Relaxed structures: P4/mmm TaRu(111) on Cmc21 MoP2(111)

4 cells of TaRu(111) on 2 of MoP2(111), with [2-1-1] along [11-2]; the film is strained by +2.1% and −3.6% in the plane and +1.0% along its normal. The learned potential PET-MAD placed the film on the substrate, for up to three pairs of terminations. DFT then relaxed up to 6 Å on each side of the interface, with the rest of the substrate held and the rest of the film rigid, and the same atoms of each slab alone.

The interface (20 Mo, 40 P, 28 Ru and 28 Ta atoms), relaxed in r2SCAN+rVV10:
116
Lattice="-4.9529 5.8416 0 -6.6669 -5.8416 0 0 0 38.4" pbc="T T F"
P -8.606 1.026 6.864
P -2.796 1.026 6.864
Mo -9.349 -2.578 7.421
Mo -3.539 -2.578 7.421
P -7.247 -1.359 7.7
P -6.39 4.483 7.7
P -10.126 -0.278 7.76
P -4.316 -0.278 7.76
Mo -7.38 -4.933 8.105
P -5.829 -2.984 8.143
Mo -6.523 0.909 8.105
P -4.972 2.858 8.143
P -8.725 -3.339 9.483
P -7.868 2.503 9.483
Mo -8.54 -0.883 9.811
Mo -2.73 -0.883 9.811
P -6.345 0.139 10.341
P -0.535 0.139 10.341
Mo -6.524 -3.311 10.614
P -9.29 1.331 10.598
P -3.48 1.331 10.598
Mo -5.667 2.531 10.614
P -4.935 -1.422 10.818
P -4.078 4.42 10.818
P -7.841 -1.753 12.012
P -2.031 -1.753 12.012
Mo -7.672 0.7 12.383
Mo -1.862 0.7 12.383
P -6.35 -4.103 12.95
P -5.493 1.738 12.95
P -3.444 -2.889 13.171
Mo -5.662 -1.726 13.195
P -2.587 2.952 13.171
Mo -4.805 4.115 13.195
P -9.89 0.187 13.427
P -4.08 0.187 13.427
P -6.984 -0.176 14.596
P -1.174 -0.165 14.606
Mo -7.68 -3.568 14.971
Mo -6.799 2.279 14.969
P -5.504 -2.535 15.527
P -4.621 3.343 15.579
P -8.412 -1.327 15.738
P -2.561 -1.293 15.822
Mo -4.808 -0.168 15.8
Mo -10.62 -0.139 15.793
P -9.019 1.752 15.928
P -3.234 1.735 16.027
P -6.12 1.478 17.167
P -6.995 -4.404 17.251
Mo -6.836 -2.01 17.538
Mo -5.944 3.89 17.602
P -4.737 -1.022 18.168
P -7.573 0.214 18.18
Mo -9.732 1.472 18.218
P -10.459 -0.825 18.279
Mo -3.987 1.511 18.344
P -1.804 0.397 18.525
P -3.119 -2.569 18.642
P -9.034 -2.522 18.592
Ru -6.864 -3.514 20.09
Ru -3.625 -0.631 20.189
Ru -7.791 1.174 20.246
Ru -4.277 3.75 20.179
Ta -6.203 -1.006 20.429
Ta -10.204 0.422 20.73
Ta -2.653 1.787 20.741
Ta -6.738 3.369 20.766
Ru -8.518 -1.51 21.832
Ru -1.022 -0.1 21.845
Ru -5.181 1.38 21.824
Ru -4.41 -2.935 21.88
Ta -6.859 -3.436 22.608
Ta -3.585 -0.567 22.696
Ta -7.682 0.903 22.703
Ta -4.317 3.785 22.705
Ru -6.061 -1.032 23.561
Ru -10.191 0.42 23.566
Ru -2.668 1.86 23.577
Ru -6.829 3.358 23.574
Ta -4.409 -3.024 24.491
Ta -8.537 -1.573 24.5
Ta -1.057 -0.106 24.498
Ta -5.204 1.351 24.505
Ru -6.904 -3.554 25.406
Ru -3.571 -0.633 25.406
Ru -7.714 0.827 25.406
Ru -4.38 3.748 25.406
Ta -6.091 -1.202 26.322
Ta -10.235 0.259 26.322
Ta -2.758 1.719 26.322
Ta -6.901 3.179 26.322
Ru -4.453 -3.177 27.286
Ru -8.596 -1.717 27.286
Ru -1.119 -0.256 27.286
Ru -5.262 1.204 27.286
Ta -6.947 -3.67 28.152
Ta -3.614 -0.749 28.152
Ta -7.757 0.711 28.152
Ta -4.423 3.632 28.152
Ru -6.11 -1.249 29.029
Ru -10.253 0.212 29.029
Ru -2.776 1.672 29.029
Ru -6.919 3.133 29.029
Ta -4.462 -3.194 30.12
Ta -8.606 -1.733 30.12
Ta -1.129 -0.273 30.12
Ta -5.272 1.188 30.12
Ru -6.955 -3.684 30.772
Ru -3.621 -0.763 30.772
Ru -7.764 0.697 30.772
Ru -4.431 3.618 30.772
Ta -6.114 -1.245 31.588
Ta -10.257 0.215 31.588
Ta -2.78 1.676 31.588
Ta -6.924 3.136 31.588

The strained slab of P4/mmm TaRu(111) alone (28 Ru and 28 Ta atoms), relaxed in r2SCAN+rVV10:
56
Lattice="-4.9529 5.8416 0 -6.6669 -5.8416 0 0 0 25.6" pbc="T T F"
Ru -6.814 -3.219 7.133
Ru -3.484 -0.301 7.13
Ru -7.625 1.155 7.126
Ru -4.29 4.077 7.126
Ta -5.996 -0.852 7.719
Ta -10.136 0.602 7.714
Ta -2.664 2.066 7.716
Ta -6.805 3.524 7.716
Ru -4.331 -2.779 8.704
Ru -8.476 -1.317 8.704
Ru -0.998 0.143 8.702
Ru -5.143 1.606 8.705
Ta -6.844 -3.293 9.547
Ta -3.51 -0.371 9.55
Ta -7.653 1.089 9.551
Ta -4.32 4.012 9.55
Ru -6 -0.859 10.441
Ru -10.145 0.61 10.437
Ru -2.662 2.069 10.434
Ru -6.81 3.527 10.44
Ta -4.385 -2.904 11.409
Ta -8.528 -1.444 11.41
Ta -1.052 0.018 11.408
Ta -5.191 1.476 11.41
Ru -6.913 -3.489 12.313
Ru -3.579 -0.569 12.313
Ru -7.723 0.892 12.313
Ru -4.389 3.813 12.313
Ta -6.1 -1.137 13.229
Ta -10.243 0.323 13.229
Ta -2.766 1.784 13.229
Ta -6.91 3.244 13.229
Ru -4.461 -3.112 14.193
Ru -8.604 -1.652 14.193
Ru -1.128 -0.192 14.193
Ru -5.271 1.269 14.193
Ta -6.956 -3.605 15.059
Ta -3.622 -0.685 15.059
Ta -7.765 0.776 15.059
Ta -4.432 3.697 15.059
Ru -6.118 -1.184 15.937
Ru -10.261 0.276 15.937
Ru -2.785 1.737 15.937
Ru -6.928 3.197 15.937
Ta -4.471 -3.129 17.027
Ta -8.614 -1.669 17.027
Ta -1.137 -0.208 17.027
Ta -5.281 1.252 17.027
Ru -6.963 -3.619 17.679
Ru -3.63 -0.699 17.679
Ru -7.773 0.762 17.679
Ru -4.44 3.683 17.679
Ta -6.122 -1.181 18.495
Ta -10.266 0.28 18.495
Ta -2.789 1.74 18.495
Ta -6.932 3.201 18.495

The interface (20 Mo, 40 P, 28 Ru and 28 Ta atoms), relaxed in r2SCAN+rVV10:
116
Lattice="-4.9529 5.8416 0 -6.6669 -5.8416 0 0 0 38.4" pbc="T T F"
P -8.606 1.026 6.821
P -2.796 1.026 6.821
Mo -9.349 -2.578 7.378
Mo -3.539 -2.578 7.378
P -7.247 -1.359 7.657
P -10.126 -0.278 7.717
P -4.316 -0.278 7.717
P -6.39 4.483 7.657
Mo -7.38 -4.933 8.061
P -5.829 -2.984 8.1
Mo -6.523 0.909 8.061
P -4.972 2.858 8.1
P -8.725 -3.339 9.44
P -7.868 2.503 9.44
Mo -8.54 -0.883 9.768
Mo -2.73 -0.883 9.768
P -6.345 0.139 10.298
P -0.535 0.139 10.298
Mo -6.524 -3.311 10.57
P -9.29 1.331 10.555
P -3.48 1.331 10.555
Mo -5.667 2.531 10.57
P -4.935 -1.422 10.775
P -4.078 4.42 10.775
P -7.841 -1.753 11.969
P -2.031 -1.753 11.969
Mo -7.672 0.7 12.339
Mo -1.862 0.7 12.339
P -6.35 -4.103 12.907
P -5.493 1.738 12.907
P -3.444 -2.889 13.127
P -2.587 2.952 13.127
Mo -5.662 -1.726 13.152
Mo -4.805 4.115 13.152
P -9.89 0.187 13.384
P -4.08 0.187 13.384
P -1.196 -0.159 14.539
P -7.006 -0.196 14.584
Mo -7.668 -3.544 14.906
Mo -6.833 2.241 14.97
P -5.473 -2.53 15.488
P -4.675 3.331 15.476
P -2.633 -1.357 15.67
Mo -10.637 -0.16 15.725
P -8.433 -1.318 15.792
Mo -4.818 -0.165 15.763
P -3.234 1.81 15.966
P -9.016 1.748 16.056
P -6.895 -4.345 17.11
P -6.041 1.389 17.274
Mo -6.766 -1.923 17.469
Mo -6.054 3.818 17.487
P -1.813 0.221 17.787
P -10.659 -0.982 18.009
P -4.592 -0.833 18.146
Mo -9.794 1.374 18.337
Mo -3.834 1.416 18.271
P -7.552 0.199 18.644
P -3.269 -2.53 18.846
P -8.412 -2.967 19.194
Ta -6.095 2.091 19.808
Ta -5.588 -2.344 19.969
Ta -9.41 -0.862 20.043
Ta -1.784 0.52 20.14
Ru -3.675 2.429 21.042
Ru -2.733 -1.787 21.091
Ru -6.98 -0.221 21.089
Ru -6.076 -4.852 21.177
Ta -4.443 0.08 21.649
Ta -7.785 -2.855 21.67
Ta -8.61 1.654 21.684
Ta -5.197 4.404 21.781
Ru -5.306 -2.309 22.753
Ru -9.412 -0.925 22.796
Ru -1.944 0.533 22.835
Ru -6.087 2.031 22.768
Ta -6.128 -4.748 23.706
Ta -2.788 -1.864 23.746
Ta -6.921 -0.375 23.68
Ta -3.568 2.518 23.695
Ru -8.601 1.522 24.423
Ru -7.761 -2.787 24.543
Ru -4.442 0.099 24.481
Ru -5.222 4.486 24.525
Ta -5.236 -2.242 25.515
Ta -9.379 -0.782 25.515
Ta -1.902 0.679 25.515
Ta -6.045 2.139 25.515
Ru -6.049 -4.594 26.431
Ru -2.715 -1.673 26.431
Ru -6.858 -0.213 26.431
Ru -3.525 2.708 26.431
Ta -7.692 -2.632 27.301
Ta -4.359 0.288 27.301
Ta -8.502 1.749 27.301
Ta -5.168 4.67 27.301
Ru -5.193 -2.127 28.281
Ru -9.336 -0.666 28.281
Ru -1.859 0.794 28.281
Ru -6.003 2.254 28.281
Ta -6.032 -4.556 29.192
Ta -2.698 -1.636 29.192
Ta -6.841 -0.175 29.192
Ta -3.508 2.746 29.192
Ru -7.675 -2.597 29.976
Ru -4.342 0.324 29.976
Ru -8.485 1.785 29.976
Ru -5.152 4.706 29.976
Ta -5.189 -2.12 31.04
Ta -9.333 -0.659 31.04
Ta -1.856 0.801 31.04
Ta -5.999 2.262 31.04
Ru -6.022 -4.539 31.604
Ru -2.689 -1.618 31.604
Ru -6.832 -0.158 31.604
Ru -3.499 2.763 31.604

The strained slab of P4/mmm TaRu(111) alone (28 Ru and 28 Ta atoms), relaxed in r2SCAN+rVV10:
56
Lattice="-4.9529 5.8416 0 -6.6669 -5.8416 0 0 0 25.6" pbc="T T F"
Ta -5.367 -2.426 7.093
Ta -9.511 -0.966 7.093
Ta -2.034 0.495 7.093
Ta -6.177 1.955 7.093
Ru -6.222 -4.867 7.913
Ru -2.888 -1.946 7.913
Ru -7.032 -0.486 7.913
Ru -3.698 2.435 7.913
Ta -7.867 -2.914 8.478
Ta -4.534 0.007 8.478
Ta -8.677 1.468 8.478
Ta -5.343 4.388 8.478
Ru -5.384 -2.444 9.617
Ru -9.527 -0.984 9.617
Ru -2.05 0.477 9.617
Ru -6.193 1.937 9.617
Ta -6.211 -4.848 10.539
Ta -2.878 -1.928 10.539
Ta -7.021 -0.467 10.539
Ta -3.688 2.454 10.539
Ru -7.863 -2.896 11.336
Ru -4.529 0.025 11.336
Ru -8.672 1.486 11.336
Ru -5.339 4.406 11.337
Ta -5.315 -2.286 12.391
Ta -9.459 -0.826 12.391
Ta -1.982 0.634 12.391
Ta -6.125 2.095 12.391
Ru -6.128 -4.638 13.307
Ru -2.795 -1.718 13.307
Ru -6.938 -0.257 13.307
Ru -3.605 2.664 13.307
Ta -7.772 -2.677 14.177
Ta -4.438 0.244 14.177
Ta -8.582 1.705 14.177
Ta -5.248 4.625 14.177
Ru -5.272 -2.171 15.157
Ru -9.416 -0.711 15.157
Ru -1.939 0.75 15.157
Ru -6.082 2.21 15.157
Ta -6.111 -4.601 16.068
Ta -2.778 -1.68 16.068
Ta -6.921 -0.219 16.068
Ta -3.588 2.701 16.068
Ru -7.755 -2.641 16.852
Ru -4.422 0.28 16.852
Ru -8.565 1.74 16.852
Ru -5.231 4.661 16.852
Ta -5.269 -2.164 17.916
Ta -9.412 -0.703 17.916
Ta -1.936 0.757 17.916
Ta -6.079 2.217 17.916
Ru -6.102 -4.583 18.48
Ru -2.769 -1.663 18.48
Ru -6.912 -0.202 18.48
Ru -3.578 2.719 18.48
